Relaxed structures: R-3m MgAl2Se4(0001) on R-3m RbTbS2(10-14)

12 cells of MgAl2Se4(0001) on 4 of RbTbS2(10-14), with [14-50] along [3-2-1-1]; the film is strained by −2.3% and −4.7% in the plane and +2.3% along its normal. The learned potential PET-MAD placed the film on the substrate, for up to three pairs of terminations. DFT then relaxed up to 6 Å on each side of the interface, with the rest of the substrate held and the rest of the film rigid, and the same atoms of each slab alone.

The interface (48 Al, 24 Mg, 28 Rb, 56 S, 96 Se and 28 Tb atoms), relaxed in r2SCAN+rVV10:
280
Lattice="4.062 8.9391 0 -12.1858 8.9391 0 0 0 60.48" pbc="T T F"
Rb -8.118 6.745 7.916
Rb -4.057 6.745 7.916
Rb 0.005 6.745 7.916
Rb -8.118 15.684 7.916
S -10.153 9.431 7.956
S -6.091 9.431 7.956
S -2.029 9.431 7.956
S 2.033 9.431 7.956
Tb -0.001 2.213 8.389
S -2.03 4.123 8.38
Tb -8.125 11.152 8.389
Tb -4.063 11.152 8.389
Tb -0.001 11.152 8.389
S -10.154 13.062 8.38
S -6.092 13.062 8.38
S -2.03 13.062 8.38
S 0 2.313 11.026
S -8.124 11.252 11.026
S -4.062 11.252 11.026
S 0 11.252 11.026
Tb -2.032 4.22 11.136
Rb -10.153 8.614 11.13
Rb -6.091 8.614 11.13
Rb -2.029 8.614 11.13
Rb 2.033 8.614 11.13
Tb -10.156 13.159 11.136
Tb -6.094 13.159 11.136
Tb -2.032 13.159 11.136
S -8.124 6.056 11.352
S -4.062 6.056 11.352
S 0 6.056 11.352
S -8.124 14.996 11.352
S -2.031 4.152 13.916
S -10.155 13.091 13.916
S -6.093 13.091 13.916
S -2.031 13.091 13.916
Rb 0 1.556 14.139
Tb -8.124 6.026 14.139
Tb -4.062 6.026 14.139
Tb 0 6.026 14.139
Rb -8.124 10.495 14.139
Rb -4.062 10.495 14.139
Rb 0 10.495 14.139
Tb -8.124 14.965 14.139
S -10.155 7.899 14.361
S -6.093 7.899 14.361
S -2.031 7.899 14.361
S 2.031 7.899 14.361
S -8.124 5.998 16.911
S -4.062 5.998 16.911
S 0 5.998 16.911
S -8.124 14.937 16.911
Rb -2.031 3.402 17.133
Tb -10.155 7.871 17.133
Tb -6.093 7.871 17.133
Tb -2.031 7.871 17.133
Tb 2.031 7.871 17.133
Rb -10.155 12.341 17.133
Rb -6.093 12.341 17.133
Rb -2.031 12.341 17.133
S 0 0.806 17.356
S -8.124 9.745 17.356
S -4.062 9.745 17.356
S 0 9.745 17.356
S -10.155 7.844 19.905
S -6.093 7.844 19.905
S -2.031 7.844 19.905
S 2.031 7.844 19.905
Tb 0 0.778 20.128
Rb -4.062 5.248 20.128
Rb 0 5.248 20.128
Tb -8.124 9.717 20.128
Tb -4.062 9.717 20.128
Tb 0 9.717 20.128
Rb -8.124 14.187 20.128
Rb -4.062 14.187 20.128
S -2.031 2.652 20.35
S -10.155 11.591 20.35
S -6.093 11.591 20.35
S -2.031 11.591 20.35
S 0.005 0.736 22.931
S -8.121 9.679 22.927
S -4.061 9.672 22.918
S -0.002 9.673 22.93
Tb -2.033 2.568 23.133
Rb -6.1 7.112 23.121
Rb -2.02 7.115 23.119
Rb 2.03 7.125 23.115
Tb -10.154 11.513 23.128
Tb -6.085 11.52 23.126
Tb -2.029 11.515 23.13
Rb -6.083 16.055 23.11
S -8.122 13.429 23.245
S -4.061 4.49 23.259
S 0.001 4.487 23.254
S -4.055 13.424 23.263
S -2.032 2.667 25.898
Tb -4.069 4.572 25.892
Tb 0.003 4.579 25.881
S -10.149 11.631 25.91
S -6.091 11.611 25.893
S -2.027 11.603 25.905
Tb -8.116 13.527 25.87
Tb -4.053 13.506 25.911
Rb -4.063 8.986 26.22
S -6.101 6.323 26.305
S -2.038 6.305 26.301
S 2.038 6.341 26.279
Rb -8.132 9.025 26.314
S -6.071 15.262 26.265
Rb 0.014 0.071 26.382
Rb 0.006 9.006 26.416
Se -4.525 5.716 29.646
Se -3.887 13.179 29.623
Se -1.487 3.504 29.663
Se 1.875 4.968 29.675
Se -1.145 7.235 29.688
Se -7.614 7.963 29.69
Se 2.21 8.714 29.692
Se -4.221 9.447 29.707
Se -10.645 10.182 29.686
Se -0.812 10.946 29.675
Se -7.277 11.689 29.663
Se -6.946 15.419 29.68
Al -0.605 1.535 30.795
Al -3.626 3.768 30.792
Al -0.252 5.251 30.8
Al -6.674 5.978 30.75
Al -3.29 7.46 30.792
Al -9.761 8.208 30.814
Al 0.069 8.979 30.824
Al -6.381 9.723 30.799
Al -2.965 11.224 30.77
Al -9.41 11.956 30.799
Al -6.029 13.451 30.773
Al -9.071 15.661 30.798
Se -6.683 6.063 33.035
Se -2.96 11.284 33.05
Se -0.589 1.598 33.07
Se -3.634 3.828 33.07
Se -0.255 5.323 33.077
Se -3.3 7.556 33.069
Se -9.729 8.301 33.086
Se 0.089 9.052 33.094
Se -6.345 9.793 33.073
Se -9.391 12.02 33.076
Se -6.003 13.513 33.054
Se -9.061 15.753 33.076
Mg -1.496 3.562 34.55
Mg 1.889 5.051 34.55
Mg -4.542 5.796 34.55
Mg -1.157 7.286 34.55
Mg -7.589 8.031 34.55
Mg 2.228 8.776 34.55
Mg -4.204 9.521 34.55
Mg -10.635 10.266 34.55
Mg -0.819 11.011 34.55
Mg -7.25 11.756 34.55
Mg -3.865 13.246 34.55
Mg -6.912 15.48 34.55
Se 0.647 3.292 36.03
Se -2.4 5.527 36.03
Se 0.985 7.017 36.03
Se -5.446 7.761 36.03
Se -2.061 9.251 36.03
Se -8.493 9.996 36.03
Se 1.324 10.741 36.03
Se -5.108 11.486 36.03
Se -1.723 12.976 36.03
Se -8.154 13.721 36.03
Se -4.769 15.211 36.03
Se -7.816 17.446 36.03
Al 0.645 3.321 38.309
Al -2.401 5.556 38.309
Al 0.983 7.046 38.309
Al -5.448 7.791 38.309
Al -2.063 9.281 38.309
Al -8.494 10.026 38.309
Al 1.322 10.771 38.309
Al -5.109 11.515 38.309
Al -1.724 13.005 38.309
Al -8.156 13.75 38.309
Al -4.771 15.24 38.309
Al -7.817 17.475 38.309
Se -1.497 3.584 39.423
Se 1.888 5.074 39.423
Se -4.544 5.819 39.423
Se -1.159 7.309 39.423
Se -7.59 8.054 39.423
Se 2.226 8.799 39.423
Se -4.205 9.544 39.423
Se -10.636 10.289 39.423
Se -0.82 11.034 39.423
Se -7.252 11.779 39.423
Se -3.867 13.268 39.423
Se -6.913 15.503 39.423
Se 0.641 3.289 42.826
Se -2.405 5.524 42.826
Se 0.98 7.014 42.826
Se -5.452 7.759 42.826
Se -2.067 9.249 42.826
Se -8.498 9.994 42.826
Se 1.318 10.739 42.826
Se -5.113 11.484 42.826
Se -1.728 12.973 42.826
Se -8.16 13.718 42.826
Se -4.775 15.208 42.826
Se -7.821 17.443 42.826
Al -1.501 3.554 43.941
Al 1.884 5.044 43.941
Al -4.547 5.789 43.941
Al -1.162 7.279 43.941
Al -7.593 8.024 43.941
Al 2.223 8.769 43.941
Al -4.209 9.514 43.941
Al -10.64 10.259 43.941
Al -0.824 11.004 43.941
Al -7.255 11.749 43.941
Al -3.87 13.238 43.941
Al -6.917 15.473 43.941
Se -1.494 3.584 46.22
Se 1.891 5.074 46.22
Se -4.54 5.819 46.22
Se -1.155 7.309 46.22
Se -7.587 8.053 46.22
Se 2.23 8.798 46.22
Se -4.202 9.543 46.22
Se -10.633 10.288 46.22
Se -0.817 11.033 46.22
Se -7.248 11.778 46.22
Se -3.863 13.268 46.22
Se -6.91 15.503 46.22
Mg 0.648 3.313 47.7
Mg -2.398 5.548 47.7
Mg 0.987 7.038 47.7
Mg -5.445 7.783 47.7
Mg -2.06 9.273 47.7
Mg -8.491 10.018 47.7
Mg 1.325 10.763 47.7
Mg -5.106 11.508 47.7
Mg -1.721 12.997 47.7
Mg -8.153 13.742 47.7
Mg -4.768 15.232 47.7
Mg -7.814 17.467 47.7
Se -0.607 1.544 49.188
Se -3.654 3.779 49.188
Se -0.269 5.269 49.188
Se -6.7 6.014 49.188
Se -3.316 7.504 49.188
Se -9.747 8.249 49.188
Se 0.069 8.994 49.188
Se -6.362 9.738 49.188
Se -2.977 11.228 49.188
Se -9.408 11.973 49.188
Se -6.023 13.463 49.188
Se -9.07 15.698 49.188
Al -0.597 1.588 51.456
Al -3.644 3.823 51.456
Al -0.259 5.313 51.456
Al -6.69 6.058 51.456
Al -3.305 7.548 51.456
Al -9.737 8.293 51.456
Al 0.08 9.038 51.456
Al -6.352 9.783 51.456
Al -2.967 11.273 51.456
Al -9.398 12.017 51.456
Al -6.013 13.507 51.456
Al -9.06 15.742 51.456
Se 0.645 3.337 52.567
Se -2.401 5.572 52.567
Se 0.984 7.062 52.567
Se -5.447 7.807 52.567
Se -2.063 9.297 52.567
Se -8.494 10.042 52.567
Se 1.322 10.787 52.567
Se -5.109 11.532 52.567
Se -1.724 13.021 52.567
Se -8.155 13.766 52.567
Se -4.771 15.256 52.567
Se -7.817 17.491 52.567

The strained slab of R-3m MgAl2Se4(0001) alone (48 Al, 24 Mg and 96 Se atoms), relaxed in r2SCAN+rVV10:
168
Lattice="4.062 8.9391 0 -12.1858 8.9391 0 0 0 36" pbc="T T F"
Se -1.503 3.522 6.55
Se 1.882 5.012 6.55
Se -4.55 5.757 6.55
Se -1.165 7.246 6.55
Se -7.596 7.991 6.55
Se 2.22 8.736 6.55
Se -4.211 9.481 6.55
Se -10.643 10.226 6.55
Se -0.826 10.971 6.55
Se -7.258 11.716 6.55
Se -3.873 13.206 6.55
Se -6.919 15.441 6.55
Al -0.599 1.551 7.668
Al -3.645 3.786 7.668
Al -0.26 5.276 7.668
Al -6.692 6.021 7.668
Al -3.307 7.511 7.668
Al -9.738 8.255 7.668
Al 0.078 9 7.668
Al -6.353 9.745 7.668
Al -2.968 11.235 7.668
Al -9.4 11.98 7.668
Al -6.015 13.47 7.668
Al -9.061 15.705 7.668
Se -0.593 1.619 9.944
Se -3.64 3.853 9.944
Se -0.255 5.343 9.944
Se -6.686 6.088 9.944
Se -3.301 7.578 9.944
Se -9.733 8.323 9.944
Se 0.084 9.068 9.944
Se -6.348 9.813 9.944
Se -2.963 11.303 9.944
Se -9.394 12.048 9.944
Se -6.009 13.538 9.944
Se -9.056 15.772 9.944
Mg -1.499 3.584 11.423
Mg 1.886 5.074 11.423
Mg -4.545 5.818 11.423
Mg -1.16 7.308 11.423
Mg -7.592 8.053 11.423
Mg 2.224 8.798 11.423
Mg -4.207 9.543 11.423
Mg -10.638 10.288 11.423
Mg -0.822 11.033 11.423
Mg -7.253 11.778 11.423
Mg -3.869 13.268 11.423
Mg -6.915 15.502 11.423
Se 0.643 3.314 12.904
Se -2.403 5.549 12.904
Se 0.982 7.039 12.904
Se -5.449 7.783 12.904
Se -2.065 9.273 12.904
Se -8.496 10.018 12.904
Se 1.32 10.763 12.904
Se -5.111 11.508 12.904
Se -1.726 12.998 12.904
Se -8.158 13.743 12.904
Se -4.772 15.233 12.904
Se -7.819 17.468 12.904
Al 0.642 3.343 15.182
Al -2.405 5.578 15.182
Al 0.98 7.068 15.182
Al -5.451 7.813 15.182
Al -2.066 9.303 15.182
Al -8.498 10.048 15.182
Al 1.319 10.793 15.182
Al -5.113 11.537 15.182
Al -1.728 13.027 15.182
Al -8.159 13.772 15.182
Al -4.774 15.262 15.182
Al -7.821 17.497 15.182
Se -1.501 3.606 16.297
Se 1.885 5.096 16.297
Se -4.547 5.841 16.297
Se -1.162 7.331 16.297
Se -7.593 8.076 16.297
Se 2.223 8.821 16.297
Se -4.208 9.566 16.297
Se -10.64 10.311 16.297
Se -0.824 11.056 16.297
Se -7.255 11.801 16.297
Se -3.87 13.29 16.297
Se -6.916 15.525 16.297
Se 0.638 3.311 19.7
Se -2.409 5.546 19.7
Se 0.976 7.036 19.7
Se -5.455 7.781 19.7
Se -2.07 9.271 19.7
Se -8.502 10.016 19.7
Se 1.315 10.761 19.7
Se -5.117 11.506 19.7
Se -1.732 12.995 19.7
Se -8.163 13.74 19.7
Se -4.778 15.23 19.7
Se -7.825 17.465 19.7
Al -1.504 3.576 20.814
Al 1.881 5.066 20.814
Al -4.55 5.811 20.814
Al -1.165 7.301 20.814
Al -7.597 8.046 20.814
Al 2.22 8.791 20.814
Al -4.212 9.536 20.814
Al -10.643 10.281 20.814
Al -0.827 11.026 20.814
Al -7.258 11.771 20.814
Al -3.873 13.26 20.814
Al -6.92 15.495 20.814
Se -1.497 3.606 23.094
Se 1.888 5.096 23.094
Se -4.543 5.841 23.094
Se -1.159 7.331 23.094
Se -7.59 8.075 23.094
Se 2.226 8.82 23.094
Se -4.205 9.565 23.094
Se -10.636 10.31 23.094
Se -0.82 11.055 23.094
Se -7.252 11.8 23.094
Se -3.866 13.29 23.094
Se -6.913 15.525 23.094
Mg 0.645 3.335 24.574
Mg -2.402 5.57 24.574
Mg 0.983 7.06 24.574
Mg -5.448 7.805 24.574
Mg -2.063 9.295 24.574
Mg -8.495 10.04 24.574
Mg 1.322 10.785 24.574
Mg -5.11 11.529 24.574
Mg -1.725 13.019 24.574
Mg -8.156 13.764 24.574
Mg -4.771 15.254 24.574
Mg -7.818 17.489 24.574
Se -0.611 1.566 26.061
Se -3.657 3.801 26.061
Se -0.272 5.291 26.061
Se -6.704 6.036 26.061
Se -3.319 7.526 26.061
Se -9.75 8.271 26.061
Se 0.066 9.016 26.061
Se -6.365 9.76 26.061
Se -2.98 11.25 26.061
Se -9.412 11.995 26.061
Se -6.027 13.485 26.061
Se -9.073 15.72 26.061
Al -0.6 1.61 28.329
Al -3.647 3.845 28.329
Al -0.262 5.335 28.329
Al -6.693 6.08 28.329
Al -3.308 7.57 28.329
Al -9.74 8.315 28.329
Al 0.076 9.06 28.329
Al -6.355 9.805 28.329
Al -2.97 11.295 28.329
Al -9.401 12.039 28.329
Al -6.016 13.529 28.329
Al -9.063 15.764 28.329
Se 0.642 3.359 29.441
Se -2.404 5.594 29.441
Se 0.981 7.084 29.441
Se -5.451 7.829 29.441
Se -2.066 9.319 29.441
Se -8.497 10.064 29.441
Se 1.319 10.809 29.441
Se -5.112 11.554 29.441
Se -1.727 13.043 29.441
Se -8.159 13.788 29.441
Se -4.774 15.278 29.441
Se -7.82 17.513 29.441
